Relaxed structures: P42/n Hf3Ge(110) on F-43m SiGe(110)

1 cell of Hf3Ge(110) on 4 of SiGe(110), with [001] along [001]; the film is strained by +2.5% and +1.6% in the plane and −1.2% along its normal. The learned potential PET-MAD placed the film on the substrate, for up to three pairs of terminations. DFT then relaxed up to 6 Å on each side of the interface, with the rest of the substrate held and the rest of the film rigid, and the same atoms of each slab alone.

The interface (64 Ge, 8 H, 48 Hf and 48 Si atoms), relaxed in r2SCAN+rVV10:
168
Lattice="0 5.5305 0 -15.6426 0 0 0 0 51.2" pbc="T T F"
H -15.629 0.519 6.608
H -11.718 0.519 6.608
H -7.807 0.519 6.608
H -3.897 0.519 6.608
H -13.681 3.64 6.578
H -9.77 3.64 6.578
H -5.859 3.64 6.578
H -1.949 3.64 6.578
Si -15.635 1.399 7.816
Si -11.725 1.399 7.816
Si -7.814 1.399 7.816
Si -3.903 1.399 7.816
Ge -13.68 2.748 7.831
Ge -9.769 2.748 7.831
Ge -5.858 2.748 7.831
Ge -1.948 2.748 7.831
Si -13.681 4.153 9.75
Si -9.771 4.153 9.75
Si -5.86 4.153 9.75
Si -1.95 4.153 9.75
Ge -15.635 0.002 9.751
Ge -11.725 0.002 9.751
Ge -7.814 0.002 9.751
Ge -3.903 0.002 9.751
Si -15.64 1.384 11.703
Si -11.729 1.384 11.703
Si -7.819 1.384 11.703
Si -3.908 1.384 11.703
Ge -13.683 2.767 11.705
Ge -9.773 2.767 11.705
Ge -5.862 2.767 11.705
Ge -1.952 2.767 11.705
Ge -11.732 0 13.659
Ge -7.821 0 13.659
Ge -3.911 0 13.659
Ge 0 0 13.659
Si -13.687 4.148 13.659
Si -9.777 4.148 13.659
Si -5.866 4.148 13.659
Si -1.955 4.148 13.659
Si -11.732 1.383 15.614
Si -7.821 1.383 15.614
Si -3.911 1.383 15.614
Si 0 1.383 15.614
Ge -13.687 2.765 15.614
Ge -9.777 2.765 15.614
Ge -5.866 2.765 15.614
Ge -1.955 2.765 15.614
Ge -11.732 0 17.57
Ge -7.821 0 17.57
Ge -3.911 0 17.57
Ge 0 0 17.57
Si -13.687 4.148 17.57
Si -9.777 4.148 17.57
Si -5.866 4.148 17.57
Si -1.955 4.148 17.57
Si -11.732 1.383 19.525
Si -7.821 1.383 19.525
Si -3.911 1.383 19.525
Si 0 1.383 19.525
Ge -13.687 2.765 19.525
Ge -9.777 2.765 19.525
Ge -5.866 2.765 19.525
Ge -1.955 2.765 19.525
Ge -11.732 0 21.48
Ge -7.821 0 21.48
Ge -3.911 0 21.48
Ge 0 0 21.48
Si -13.687 4.148 21.48
Si -9.777 4.148 21.48
Si -5.866 4.148 21.48
Si -1.955 4.148 21.48
Si -11.732 1.383 23.436
Si -7.821 1.383 23.436
Si -3.911 1.383 23.436
Si 0 1.383 23.436
Ge -13.687 2.765 23.436
Ge -9.777 2.765 23.436
Ge -5.866 2.765 23.436
Ge -1.955 2.765 23.436
Ge -7.82 5.449 25.295
Ge -11.768 0.024 25.429
Si -13.667 4.138 25.413
Si -9.83 4.148 25.351
Si -5.845 4.16 25.415
Si -1.954 4.175 25.374
Ge -15.617 5.529 25.372
Ge -3.898 0.029 25.455
Si -7.747 1.35 27.143
Ge -9.794 2.577 27.139
Si -15.573 1.518 27.224
Ge -1.95 2.825 27.348
Si -3.941 1.437 27.442
Ge -5.876 2.814 27.404
Si -11.805 1.292 27.495
Ge -13.627 2.892 27.477
Si -9.529 3.778 29.094
Ge -7.966 0.232 29.167
Ge -15.522 0.26 29.177
Si -1.912 4.344 29.208
Ge -12.005 0.189 29.731
Si -13.744 3.978 29.737
Ge -4.436 0.882 29.765
Si -5.781 3.052 29.888
Hf -1.841 1.854 30.615
Hf -11.308 2.625 31.108
Hf -9.599 5.239 31.105
Hf -8.197 2.371 31.281
Hf -3.554 4.363 31.272
Hf -14.334 1.939 31.422
Hf -0.341 4.537 31.389
Hf -6.484 5.012 31.446
Hf -4.876 1.926 32.442
Hf -12.719 5.043 32.483
Ge -2.323 0.411 33.023
Ge -10.225 1.144 33.173
Hf -2.037 3.149 33.581
Ge -7.024 3.346 33.672
Ge -14.82 3.615 33.693
Hf -9.886 3.841 33.657
Hf -7.629 0.658 34
Hf -15.42 0.809 34.013
Hf -12.593 2.143 34.14
Hf -4.757 4.841 34.12
Hf -5.288 2.155 35.718
Hf -13.105 4.836 35.704
Hf -2.44 0.899 35.811
Hf -10.263 0.569 35.876
Ge -10.852 3.29 36.164
Hf -0.226 3.337 36.213
Hf -8.054 3.656 36.213
Ge -3.023 3.705 36.162
Ge -15.481 0.533 36.779
Ge -7.654 0.927 36.778
Hf -13.044 1.961 37.264
Hf -5.221 5.017 37.268
Hf -9.716 2.086 38.469
Hf -3.533 2.271 38.543
Hf -11.355 4.724 38.547
Hf -1.891 4.912 38.47
Hf -6.513 2.282 38.903
Hf -14.331 4.724 38.906
Hf -0.337 2.089 38.983
Hf -8.153 4.914 38.983
Hf -12.638 1.98 40.156
Hf -4.821 5.024 40.155
Ge -10.199 0.548 40.697
Ge -2.379 0.918 40.697
Ge -14.848 3.292 41.286
Hf -9.812 3.352 41.27
Hf -1.99 3.645 41.273
Ge -7.029 3.71 41.285
Hf -15.425 0.56 41.646
Hf -7.602 0.912 41.65
Hf -4.762 2.147 41.724
Hf -12.582 4.853 41.73
Hf -13.114 2.125 43.239
Hf -5.287 4.865 43.235
Hf -2.42 0.693 43.462
Hf -10.245 0.776 43.461
Hf -8.032 3.448 43.841
Hf -0.209 3.547 43.84
Ge -3.011 3.407 43.877
Ge -10.835 3.589 43.871
Ge -7.656 0.648 44.426
Ge -15.473 0.814 44.426
Hf -5.319 2.022 44.627
Hf -13.138 4.972 44.633

The strained slab of P42/n Hf3Ge(110) alone (16 Ge and 48 Hf atoms), relaxed in r2SCAN+rVV10:
64
Lattice="0 5.5305 0 -15.6426 0 0 0 0 26.88" pbc="T T F"
Hf -1.763 1.983 6.534
Hf -9.583 5.003 6.536
Hf -11.312 2.547 6.898
Hf -3.49 4.438 6.898
Hf -8.268 2.208 7
Hf -0.447 4.778 6.999
Hf -14.413 2.039 7.157
Hf -6.591 4.946 7.158
Hf -4.853 1.948 8.209
Hf -12.675 5.038 8.206
Ge -2.397 0.494 8.779
Ge -10.219 0.962 8.78
Hf -2.028 3.268 9.283
Hf -9.851 3.718 9.284
Ge -7.057 3.315 9.361
Ge -14.877 3.671 9.359
Hf -7.638 0.622 9.705
Hf -15.459 0.833 9.705
Hf -12.607 2.169 9.768
Hf -4.785 4.815 9.768
Hf -5.296 2.161 11.382
Hf -13.12 4.828 11.379
Hf -10.284 0.557 11.514
Hf -2.461 0.901 11.513
Ge -10.869 3.287 11.847
Ge -3.04 3.702 11.846
Hf -0.242 3.334 11.896
Hf -8.071 3.653 11.897
Ge -15.498 0.53 12.463
Ge -7.671 0.924 12.462
Hf -13.06 1.958 12.948
Hf -5.237 5.014 12.951
Hf -9.733 2.083 14.152
Hf -3.55 2.268 14.227
Hf -11.371 4.721 14.231
Hf -1.908 4.909 14.153
Hf -6.529 2.279 14.586
Hf -14.347 4.721 14.59
Hf -0.353 2.086 14.667
Hf -8.169 4.91 14.666
Hf -12.654 1.977 15.84
Hf -4.838 5.02 15.839
Ge -10.216 0.545 16.38
Ge -2.396 0.915 16.38
Ge -14.865 3.289 16.97
Hf -9.828 3.349 16.954
Hf -2.007 3.642 16.956
Ge -7.045 3.707 16.969
Hf -15.442 0.557 17.33
Hf -7.619 0.908 17.333
Hf -4.779 2.144 17.408
Hf -12.599 4.85 17.413
Hf -13.131 2.122 18.922
Hf -5.303 4.862 18.919
Hf -2.437 0.69 19.145
Hf -10.262 0.773 19.144
Hf -8.049 3.445 19.524
Hf -0.225 3.543 19.524
Ge -3.028 3.404 19.561
Ge -10.852 3.586 19.555
Ge -7.672 0.645 20.109
Ge -15.49 0.811 20.109
Hf -5.335 2.019 20.31
Hf -13.154 4.969 20.317

The interface (64 Ge, 8 H, 48 Hf and 48 Si atoms), relaxed in r2SCAN+rVV10:
168
Lattice="0 5.5305 0 -15.6426 0 0 0 0 51.2" pbc="T T F"
H -15.629 0.519 6.705
H -11.718 0.519 6.705
H -7.807 0.519 6.705
H -3.897 0.519 6.705
H -13.681 3.64 6.675
H -9.77 3.64 6.675
H -5.859 3.64 6.675
H -1.949 3.64 6.675
Si -15.635 1.399 7.913
Si -11.725 1.399 7.913
Si -7.814 1.399 7.913
Si -3.903 1.399 7.913
Ge -13.68 2.748 7.928
Ge -9.769 2.748 7.928
Ge -5.858 2.748 7.928
Ge -1.948 2.748 7.928
Ge -15.635 0.002 9.848
Ge -11.725 0.002 9.848
Ge -7.814 0.002 9.848
Ge -3.903 0.002 9.848
Si -13.681 4.153 9.847
Si -9.771 4.153 9.847
Si -5.86 4.153 9.847
Si -1.95 4.153 9.847
Si -15.64 1.384 11.8
Si -11.729 1.384 11.8
Si -7.819 1.384 11.8
Si -3.908 1.384 11.8
Ge -13.683 2.767 11.802
Ge -9.773 2.767 11.802
Ge -5.862 2.767 11.802
Ge -1.952 2.767 11.802
Ge -11.732 0 13.756
Ge -7.821 0 13.756
Ge -3.911 0 13.756
Ge 0 0 13.756
Si -13.687 4.148 13.756
Si -9.777 4.148 13.756
Si -5.866 4.148 13.756
Si -1.955 4.148 13.756
Si -11.732 1.383 15.711
Si -7.821 1.383 15.711
Si -3.911 1.383 15.711
Si 0 1.383 15.711
Ge -13.687 2.765 15.711
Ge -9.777 2.765 15.711
Ge -5.866 2.765 15.711
Ge -1.955 2.765 15.711
Ge -11.732 0 17.667
Ge -7.821 0 17.667
Ge -3.911 0 17.667
Ge 0 0 17.667
Si -13.687 4.148 17.667
Si -9.777 4.148 17.667
Si -5.866 4.148 17.667
Si -1.955 4.148 17.667
Si -11.732 1.383 19.622
Si -7.821 1.383 19.622
Si -3.911 1.383 19.622
Si 0 1.383 19.622
Ge -13.687 2.765 19.622
Ge -9.777 2.765 19.622
Ge -5.866 2.765 19.622
Ge -1.955 2.765 19.622
Ge -11.732 0 21.577
Ge -7.821 0 21.577
Ge -3.911 0 21.577
Ge 0 0 21.577
Si -13.687 4.148 21.577
Si -9.777 4.148 21.577
Si -5.866 4.148 21.577
Si -1.955 4.148 21.577
Si -11.732 1.383 23.533
Si -7.821 1.383 23.533
Si -3.911 1.383 23.533
Si 0 1.383 23.533
Ge -13.687 2.765 23.533
Ge -9.777 2.765 23.533
Ge -5.866 2.765 23.533
Ge -1.955 2.765 23.533
Si -5.881 4.203 25.392
Ge -3.876 5.447 25.355
Ge -7.874 5.498 25.449
Ge -11.701 0.018 25.519
Si -9.796 4.095 25.526
Si -13.674 4.195 25.506
Ge -0.021 0.048 25.565
Si -1.949 4.106 25.581
Si -3.93 1.299 27.214
Ge -5.84 2.709 27.178
Si -7.782 1.388 27.342
Si -11.714 1.372 27.52
Si -0.042 1.585 27.477
Ge -13.633 2.856 27.49
Ge -9.737 2.796 27.589
Ge -2.128 2.807 27.667
Ge -4.28 0.1 29.222
Ge -7.103 0.219 29.317
Si -5.62 3.557 29.358
Si -9.391 4.523 29.372
Ge -15.622 0.399 29.49
Ge -11.521 0.072 29.611
Si -13.186 3.685 29.741
Si -3.115 3.358 30.002
Hf -10.578 2.705 30.889
Hf -2.607 0.291 31.287
Hf -5.395 1.682 31.349
Hf -7.605 3.986 31.302
Hf -15.351 4.34 31.408
Ge -8.24 1.304 31.494
Hf -13.289 1.372 31.452
Ge -0.379 1.717 31.655
Ge -5 4.475 32.218
Ge -12.738 4.073 32.25
Hf -10.341 5.472 32.532
Hf -2.573 3.107 32.658
Hf -7.07 0.083 33.806
Hf -14.772 2.853 33.871
Hf -0.912 0.214 33.972
Hf -8.728 2.64 33.967
Hf -11.639 2.635 34.25
Hf -13.339 0.105 34.318
Hf -3.837 0.2 34.315
Hf -5.515 2.866 34.315
Hf -9.979 5.51 35.524
Hf -2.17 3.005 35.588
Ge -7.553 4.034 36.04
Ge -15.369 4.424 36.041
Hf -7.154 1.304 36.606
Hf -14.975 1.616 36.609
Ge -12.18 1.256 36.658
Ge -4.356 1.673 36.654
Hf -12.774 4.053 37.009
Hf -4.952 4.399 37.011
Hf -2.103 0.125 37.103
Hf -9.923 2.807 37.103
Hf -10.439 0.118 38.695
Hf -2.62 2.801 38.691
Hf -15.413 4.058 38.781
Hf -7.594 4.4 38.777
Ge -0.368 1.253 39.137
Ge -8.181 1.668 39.135
Hf -5.384 1.3 39.185
Hf -13.212 1.62 39.186
Ge -4.997 4.027 39.752
Ge -12.812 4.421 39.751
Hf -10.389 2.98 40.204
Hf -2.57 5.464 40.202
Hf -14.851 0.034 41.466
Hf -7.034 2.888 41.465
Hf -8.716 0.285 41.581
Hf -0.892 2.639 41.584
Hf -11.66 0.172 41.888
Hf -3.838 2.761 41.895
Hf -5.547 0.087 41.954
Hf -13.363 2.835 41.955
Hf -2.225 0.024 43.147
Hf -10.048 2.903 43.149
Ge -15.429 4.107 43.83
Ge -7.608 4.349 43.828
Hf -15.052 1.361 44.072
Hf -7.225 1.569 44.069
Ge -4.458 1.374 44.379
Ge -12.283 1.553 44.376
Hf -4.914 4.183 44.428
Hf -12.733 4.276 44.426
Hf -9.941 0.151 44.532
Hf -2.123 2.781 44.533

The strained slab of P42/n Hf3Ge(110) alone (16 Ge and 48 Hf atoms), relaxed in r2SCAN+rVV10:
64
Lattice="0 5.5305 0 -15.6426 0 0 0 0 26.88" pbc="T T F"
Hf -2.645 0.18 6.922
Ge -8.164 1.328 6.935
Ge -0.343 1.653 6.935
Hf -10.466 2.799 6.92
Hf -7.628 4.075 7.001
Hf -15.448 4.436 7.004
Hf -13.22 1.426 7.218
Hf -5.399 1.552 7.217
Ge -12.79 4.155 7.516
Ge -4.969 4.354 7.516
Hf -10.381 0.069 8.2
Hf -2.56 2.909 8.201
Hf -7.043 0.144 9.369
Hf -14.863 2.833 9.371
Hf -0.941 0.249 9.504
Hf -8.763 2.733 9.501
Hf -3.876 0.309 9.761
Hf -11.697 2.669 9.761
Hf -13.374 0.078 9.86
Hf -5.555 2.899 9.86
Hf -2.171 3.004 11.107
Hf -9.997 5.502 11.106
Ge -7.568 4.059 11.584
Ge -15.384 4.449 11.585
Hf -7.169 1.329 12.149
Ge -12.195 1.281 12.201
Hf -14.991 1.641 12.152
Ge -4.372 1.698 12.197
Hf -2.118 0.15 12.646
Hf -9.938 2.833 12.647
Hf -12.79 4.079 12.552
Hf -4.968 4.424 12.555
Hf -10.455 0.143 14.238
Hf -2.636 2.826 14.235
Hf -15.429 4.083 14.324
Hf -7.609 4.425 14.321
Hf -5.399 1.326 14.729
Ge -0.383 1.278 14.68
Hf -13.228 1.645 14.729
Ge -8.197 1.694 14.678
Ge -5.013 4.052 15.296
Ge -12.828 4.447 15.294
Hf -10.405 3.005 15.747
Hf -2.586 5.489 15.745
Hf -14.867 0.06 17.009
Hf -7.05 2.913 17.008
Hf -8.731 0.31 17.124
Hf -0.908 2.664 17.127
Hf -11.675 0.197 17.432
Hf -3.853 2.787 17.439
Hf -5.562 0.112 17.497
Hf -13.379 2.861 17.498
Hf -2.241 0.049 18.691
Hf -10.064 2.928 18.692
Ge -15.444 4.132 19.373
Ge -7.623 4.375 19.372
Hf -15.068 1.386 19.616
Hf -7.24 1.594 19.613
Ge -4.473 1.4 19.922
Ge -12.298 1.579 19.919
Hf -4.93 4.208 19.971
Hf -12.749 4.301 19.97
Hf -9.957 0.177 20.076
Hf -2.138 2.807 20.077

The interface (64 Ge, 8 H, 48 Hf and 48 Si atoms), relaxed in r2SCAN+rVV10:
168
Lattice="0 5.5305 0 -15.6426 0 0 0 0 51.2" pbc="T T F"
H -15.629 0.519 6.617
H -11.718 0.519 6.617
H -7.807 0.519 6.617
H -3.897 0.519 6.617
H -13.681 3.64 6.587
H -9.77 3.64 6.587
H -5.859 3.64 6.587
H -1.949 3.64 6.587
Si -15.635 1.399 7.824
Si -11.725 1.399 7.824
Si -7.814 1.399 7.824
Si -3.903 1.399 7.824
Ge -13.68 2.748 7.839
Ge -9.769 2.748 7.839
Ge -5.858 2.748 7.839
Ge -1.948 2.748 7.839
Ge -15.635 0.002 9.759
Ge -11.725 0.002 9.759
Ge -7.814 0.002 9.759
Ge -3.903 0.002 9.759
Si -13.681 4.153 9.758
Si -9.771 4.153 9.758
Si -5.86 4.153 9.758
Si -1.95 4.153 9.758
Si -15.64 1.384 11.712
Si -11.729 1.384 11.712
Si -7.819 1.384 11.712
Si -3.908 1.384 11.712
Ge -13.683 2.767 11.714
Ge -9.773 2.767 11.714
Ge -5.862 2.767 11.714
Ge -1.952 2.767 11.714
Ge -11.732 0 13.668
Ge -7.821 0 13.668
Ge -3.911 0 13.668
Ge 0 0 13.668
Si -13.687 4.148 13.668
Si -9.777 4.148 13.668
Si -5.866 4.148 13.668
Si -1.955 4.148 13.668
Si -11.732 1.383 15.623
Si -7.821 1.383 15.623
Si -3.911 1.383 15.623
Si 0 1.383 15.623
Ge -13.687 2.765 15.623
Ge -9.777 2.765 15.623
Ge -5.866 2.765 15.623
Ge -1.955 2.765 15.623
Ge -11.732 0 17.578
Ge -7.821 0 17.578
Ge -3.911 0 17.578
Ge 0 0 17.578
Si -13.687 4.148 17.578
Si -9.777 4.148 17.578
Si -5.866 4.148 17.578
Si -1.955 4.148 17.578
Si -11.732 1.383 19.534
Si -7.821 1.383 19.534
Si -3.911 1.383 19.534
Si 0 1.383 19.534
Ge -13.687 2.765 19.534
Ge -9.777 2.765 19.534
Ge -5.866 2.765 19.534
Ge -1.955 2.765 19.534
Ge -11.732 0 21.489
Ge -7.821 0 21.489
Ge -3.911 0 21.489
Ge 0 0 21.489
Si -13.687 4.148 21.489
Si -9.777 4.148 21.489
Si -5.866 4.148 21.489
Si -1.955 4.148 21.489
Si -11.732 1.383 23.444
Si -7.821 1.383 23.444
Si -3.911 1.383 23.444
Si 0 1.383 23.444
Ge -13.687 2.765 23.444
Ge -9.777 2.765 23.444
Ge -5.866 2.765 23.444
Ge -1.955 2.765 23.444
Si -9.754 4.188 25.337
Ge -11.736 5.493 25.341
Ge -7.805 0.025 25.43
Ge -0.014 0.019 25.44
Si -13.719 4.175 25.353
Si -5.854 4.153 25.396
Ge -3.897 5.527 25.432
Si -1.947 4.115 25.459
Si -11.714 1.443 27.177
Ge -13.657 2.748 27.235
Ge -9.813 2.846 27.264
Ge -5.847 2.758 27.343
Si -7.859 1.452 27.38
Ge -1.928 2.681 27.439
Si -15.606 1.337 27.482
Si -3.903 1.321 27.45
Si -13.372 4.174 29.121
Ge -11.677 0.415 29.293
Si -6.144 4.128 29.276
Si -10.113 4.152 29.257
Ge -15.491 5.208 29.326
Ge -3.874 5.35 29.393
Si -1.929 3.884 29.54
Ge -8.064 0.502 29.573
Hf -0.654 1.763 30.735
Hf -8.277 3.836 31.032
Ge -5.884 2.49 31.109
Ge -13.867 2.904 31.097
Hf -13.434 0.172 31.522
Hf -5.52 5.37 31.647
Ge -2.793 0.381 31.75
Hf -11.119 2.605 31.84
Ge -10.546 5.332 31.895
Hf -3.327 3.074 32.03
Hf -0.541 4.389 32.127
Hf -8.3 1.215 32.248
Hf -1.012 1.487 33.755
Hf -13.847 2.715 33.794
Hf -6.01 2.988 33.814
Hf -8.848 4.18 33.921
Ge -6.561 0.246 34.211
Ge -14.404 5.45 34.151
Hf -3.795 5.474 34.232
Hf -11.661 0.197 34.263
Ge -11.251 2.977 34.728
Ge -3.406 2.68 34.783
Hf -8.812 1.47 35.34
Hf -0.964 4.15 35.291
Hf -5.463 1.491 36.497
Hf -13.288 4.195 36.496
Hf -14.926 1.302 36.574
Hf -7.104 4.38 36.57
Hf -2.26 1.303 36.933
Hf -10.084 4.391 36.93
Hf -11.724 1.492 37.01
Hf -3.908 4.198 37.011
Hf -8.403 1.621 38.218
Hf -0.579 4.08 38.218
Ge -13.787 2.65 38.702
Ge -5.961 3.039 38.703
Hf -5.567 0.232 39.27
Ge -10.591 0.288 39.315
Hf -13.388 5.449 39.268
Ge -2.772 5.402 39.32
Hf -3.366 2.669 39.671
Hf -11.187 3.014 39.673
Hf -0.515 1.423 39.765
Hf -8.337 4.271 39.764
Hf -8.873 1.399 41.424
Hf -1.053 4.287 41.425
Hf -6.013 2.688 41.462
Hf -13.833 2.998 41.459
Ge -14.431 0.294 41.795
Ge -6.608 5.39 41.796
Hf -3.803 0.307 41.886
Hf -11.626 5.377 41.884
Ge -11.252 2.604 42.404
Ge -3.432 3.079 42.406
Hf -0.969 1.607 43.029
Hf -8.789 4.079 43.03
Hf -7.102 1.478 43.979
Hf -14.918 4.2 43.979
Hf -13.24 1.39 44.149
Hf -5.419 4.293 44.152
Hf -10.167 1.017 44.293
Hf -2.345 4.662 44.295
Hf -4.074 1.599 44.614
Hf -11.896 4.089 44.615

The strained slab of P42/n Hf3Ge(110) alone (16 Ge and 48 Hf atoms), relaxed in r2SCAN+rVV10:
64
Lattice="0 5.5305 0 -15.6426 0 0 0 0 26.88" pbc="T T F"
Hf -0.526 1.579 6.566
Hf -8.347 4.133 6.565
Ge -5.99 2.755 6.762
Ge -13.812 2.957 6.761
Ge -2.796 0.197 7.274
Ge -10.618 5.514 7.273
Hf -5.595 0.007 7.379
Hf -13.417 0.174 7.379
Hf -11.194 2.79 7.706
Hf -3.372 2.922 7.707
Hf -8.322 1.443 7.97
Hf -0.501 4.268 7.97
Hf -1.029 1.436 9.473
Hf -13.825 2.693 9.532
Hf -6.003 3.017 9.533
Hf -8.85 4.275 9.472
Hf -11.603 0.258 9.896
Ge -6.567 0.284 9.913
Ge -14.389 5.427 9.913
Hf -3.782 5.454 9.897
Ge -3.412 2.658 10.477
Ge -11.234 3.055 10.476
Hf -8.795 1.598 11.032
Hf -0.974 4.114 11.033
Hf -5.454 1.502 12.206
Hf -13.279 4.207 12.204
Hf -14.917 1.314 12.283
Hf -7.095 4.391 12.279
Hf -2.25 1.314 12.642
Hf -10.075 4.402 12.638
Hf -11.715 1.503 12.718
Hf -3.899 4.21 12.719
Hf -8.394 1.632 13.926
Hf -0.57 4.091 13.926
Ge -13.778 2.661 14.411
Ge -5.952 3.051 14.412
Hf -5.558 0.243 14.979
Ge -10.581 0.3 15.024
Ge -2.763 5.413 15.028
Hf -13.379 5.461 14.976
Hf -3.357 2.68 15.379
Hf -11.178 3.025 15.381
Hf -0.506 1.434 15.473
Hf -8.328 4.282 15.473
Hf -8.863 1.41 17.133
Hf -1.044 4.298 17.133
Hf -6.004 2.699 17.17
Hf -13.824 3.009 17.168
Ge -14.422 0.305 17.503
Ge -6.599 5.402 17.504
Hf -3.794 0.319 17.595
Hf -11.617 5.388 17.593
Ge -11.243 2.615 18.113
Ge -3.423 3.091 18.114
Hf -0.959 1.618 18.738
Hf -8.78 4.09 18.738
Hf -7.093 1.489 19.688
Hf -14.908 4.211 19.688
Hf -13.23 1.401 19.858
Hf -5.41 4.304 19.86
Hf -10.158 1.028 20.001
Hf -2.336 4.673 20.003
Hf -4.065 1.61 20.322
Hf -11.887 4.101 20.324
